Relaxed structures: Ru(0001) on In2O3(01−12) (corundum structure)

The metal film is strained to fit the substrate, and the learned potential PET-MAD placed it. DFT then relaxed the substrate's upper half and the film's two nearest planes, with the rest of the film rigid.

The strained film alone (40 Ru atoms), relaxed in r2SCAN+rVV10:
40
Lattice="5.4973 0 0 0 11.5565 0 0 0 29.803" pbc="T T F"
Ru 0.32 2.005 17.95
Ru 3.061 2.006 17.946
Ru 1.242 4.395 17.921
Ru 4 4.389 17.92
Ru 2.488 6.634 17.941
Ru 5.23 6.637 17.941
Ru 0.763 8.982 17.934
Ru 3.515 8.983 17.939
Ru 1.856 11.301 17.925
Ru 4.603 11.302 17.928
Ru 1.683 1.261 19.979
Ru 4.428 1.268 19.979
Ru 2.698 3.605 19.973
Ru 5.442 3.612 19.973
Ru 1.108 5.896 19.98
Ru 3.861 5.889 19.98
Ru 2.174 8.222 19.973
Ru 4.926 8.216 19.974
Ru 0.52 10.532 19.975
Ru 3.266 10.537 19.976
Ru 0.223 2.048 22.1
Ru 2.972 2.048 22.1
Ru 1.323 4.359 22.1
Ru 4.071 4.359 22.1
Ru 2.422 6.67 22.1
Ru 5.171 6.67 22.1
Ru 0.773 8.982 22.1
Ru 3.521 8.982 22.1
Ru 1.872 11.293 22.1
Ru 4.621 11.293 22.1
Ru 1.689 1.277 24.228
Ru 4.438 1.277 24.228
Ru 0.04 3.589 24.228
Ru 2.788 3.589 24.228
Ru 1.139 5.9 24.228
Ru 3.888 5.9 24.228
Ru 2.239 8.211 24.228
Ru 4.987 8.211 24.228
Ru 0.59 10.522 24.228
Ru 3.338 10.522 24.228

The substrate's slab alone (24 In and 36 O atoms), relaxed in r2SCAN+rVV10:
60
Lattice="5.4973 0 0 0 11.5565 0 0 0 29.803" pbc="T T F"
O 0.818 1.825 5.5
O 1.927 4.714 5.5
O 0.818 7.603 5.5
O 1.927 10.492 5.5
In 2.625 0.891 5.866
In 0.12 3.78 5.866
In 2.625 6.669 5.866
In 0.12 9.558 5.866
O 3.861 2.499 6.536
O 4.381 5.388 6.536
O 3.861 8.277 6.536
O 4.381 11.166 6.536
In 5.479 1.202 7.461
In 2.764 4.092 7.462
In 5.479 6.981 7.461
In 2.764 9.87 7.462
O 1.924 0.398 7.88
O 0.821 3.287 7.88
O 1.924 6.177 7.88
O 0.821 9.066 7.88
O 4.673 1.434 9.427
O 3.571 4.324 9.427
O 4.673 7.213 9.427
O 3.571 10.102 9.427
In 2.747 0.615 9.801
In 0 3.504 9.801
In 2.747 6.393 9.801
In 0 9.283 9.801
O 1.629 2.204 10.639
O 1.12 5.093 10.639
O 1.629 7.982 10.639
O 1.12 10.871 10.639
In 5.496 0.904 11.472
In 2.748 3.793 11.472
In 5.496 6.682 11.472
In 2.748 9.571 11.472
O 3.57 0.084 11.845
O 4.673 2.974 11.845
O 3.57 5.863 11.845
O 4.673 8.752 11.845
O 0.82 1.12 13.392
O 1.925 4.009 13.392
O 0.82 6.898 13.392
O 1.925 9.787 13.392
In 2.763 0.316 13.81
In 5.479 3.205 13.81
In 2.763 6.094 13.81
In 5.479 8.983 13.81
O 3.861 1.908 14.735
O 4.38 4.797 14.735
O 3.861 7.686 14.735
O 4.38 10.575 14.735
In 0.119 0.627 15.405
In 2.625 3.516 15.405
In 0.119 6.405 15.405
In 2.625 9.294 15.405
O 0.817 2.584 15.771
O 1.927 5.473 15.771
O 0.817 8.362 15.771
O 1.927 11.251 15.771

The strained film alone (40 Ru atoms), relaxed in r2SCAN+rVV10:
40
Lattice="5.4973 0 0 0 11.5565 0 0 0 29.803" pbc="T T F"
Ru 1.129 0.025 17.989
Ru 3.877 0.025 17.989
Ru 2.228 2.336 17.989
Ru 4.977 2.336 17.989
Ru 0.579 4.647 17.989
Ru 3.328 4.647 17.989
Ru 1.678 6.959 17.989
Ru 4.427 6.959 17.989
Ru 0.029 9.27 17.989
Ru 2.778 9.27 17.989
Ru 0.879 1.582 20.031
Ru 3.627 1.582 20.031
Ru 1.978 3.893 20.031
Ru 4.727 3.893 20.031
Ru 0.329 6.204 20.031
Ru 3.078 6.204 20.031
Ru 1.428 8.515 20.031
Ru 4.177 8.515 20.031
Ru 2.528 10.827 20.031
Ru 5.276 10.827 20.031
Ru 1.119 0.036 22.153
Ru 3.868 0.036 22.153
Ru 2.219 2.347 22.153
Ru 4.967 2.347 22.153
Ru 0.57 4.659 22.153
Ru 3.318 4.659 22.153
Ru 1.669 6.97 22.153
Ru 4.418 6.97 22.153
Ru 0.02 9.281 22.153
Ru 2.769 9.281 22.153
Ru 0.936 1.577 24.281
Ru 3.685 1.577 24.281
Ru 2.036 3.888 24.281
Ru 4.784 3.888 24.281
Ru 0.386 6.2 24.281
Ru 3.135 6.2 24.281
Ru 1.486 8.511 24.281
Ru 4.234 8.511 24.281
Ru 2.585 10.822 24.281
Ru 5.334 10.822 24.281
